Relaxed structures from a DFT study of the aqueous cleavage of the Si-H bond of Si(AsH2)(SiH3)(OH)-H (a cluster model of silicon with arsenic) by HF; 3 further explicit waters

They can include metastable forms and fragments. Learned potentials proposed many of the starting structures.

The reactants' complex (1 As, 1 F, 14 H, 4 O and 2 Si atoms, singlet), relaxed in B3LYP-D4 in a continuum of water:
22
pbc="F F F"
O 0.011 -1.369 0.357
Si -0.946 -1.039 -0.97
Si -3.21 -0.93 -0.354
As -0.232 0.998 -1.992
H -0.689 -2.141 -1.932
F 1.69 2.235 1.616
O 2.843 1.312 -0.277
O -0.211 0.41 2.325
O 2.731 -1.339 -0.01
H -0.077 -0.73 1.123
H -3.702 -2.195 0.258
H -3.389 0.167 0.636
H -4.044 -0.626 -1.548
H -1.316 0.926 -3.064
H -1.074 1.868 -1.064
H 2.188 1.843 0.794
H 2.29 1.468 -1.065
H 2.855 0.316 -0.169
H 0.429 1.122 2.103
H -1.083 0.833 2.291
H 1.763 -1.447 0.161
H 3.172 -1.681 0.783

The products' complex (1 As, 1 F, 14 H, 4 O and 2 Si atoms, singlet), relaxed in B3LYP-D4 in a continuum of water:
22
pbc="F F F"
O 1.485 0.256 0.767
Si 1.311 0.749 -0.79
Si 1.844 -1.068 -2.178
As -0.811 1.767 -1.094
H -2.068 -1.884 -1.259
F 2.413 1.932 -1.074
O -2.01 0.567 2.188
O -0.546 -1.665 1.461
O 0.416 1.728 2.677
H 1.139 0.853 1.501
H 1.775 -0.642 -3.599
H 0.854 -2.15 -1.948
H 3.208 -1.587 -1.891
H -1.486 0.399 -1.114
H -0.645 1.8 -2.611
H 0.245 -1.15 1.2
H -2.208 -2.625 -1.15
H -2.342 0.964 1.367
H -0.873 -2.053 0.634
H -0.518 1.417 2.558
H 0.401 2.672 2.458
H -1.586 -0.279 1.9

An intermediate (1 As, 1 F, 14 H, 4 O and 2 Si atoms, singlet), relaxed in B3LYP-D4 in a continuum of water:
22
pbc="F F F"
O 1.072 -1.336 -0.269
Si 1.247 0.041 -1.291
Si -0.382 1.732 -1.198
As -0.04 -1.077 -3.222
H 2.417 0.14 -2.205
F 2.216 0.771 0.011
O 0.036 -0.964 2.054
O 1.309 1.214 2.489
O -2.466 -0.478 1.643
H 0.601 -2.061 -0.708
H -1.72 1.121 -0.944
H -0.473 2.429 -2.513
H -0.183 2.782 -0.157
H -1.195 -1.689 -2.425
H 0.769 -2.376 -3.19
H 1.707 1.207 1.586
H -0.957 -0.784 1.897
H 0.45 -1.172 1.138
H 0.745 2.003 2.516
H 0.475 -0.077 2.336
H -2.603 -0.156 0.737
H -3.024 -1.27 1.717

An intermediate (1 As, 1 F, 14 H, 4 O and 2 Si atoms, singlet), relaxed in B3LYP-D4 in a continuum of water:
22
pbc="F F F"
O 0.145 1.146 0.175
Si -1.825 -0.094 -0.242
Si -2.347 0.922 1.803
As -0.328 -1.952 -0.255
H -1.707 0.771 -1.435
F -3.281 -0.851 -0.634
O 2.146 -1.258 -2.613
O 1.95 0.207 2.042
O 1.509 1.387 -2.174
H 0.667 1.252 -0.66
H -2.514 2.393 1.649
H -1.266 0.679 2.793
H -3.615 0.378 2.365
H -1.406 -3.008 -0.043
H 0.008 -1.855 1.225
H 0.781 0.807 0.849
H 1.491 -1.661 -2.007
H 1.893 -1.577 -3.494
H 1.871 0.67 2.891
H 1.703 -0.71 2.243
H 2.333 1.889 -2.088
H 1.79 0.463 -2.389
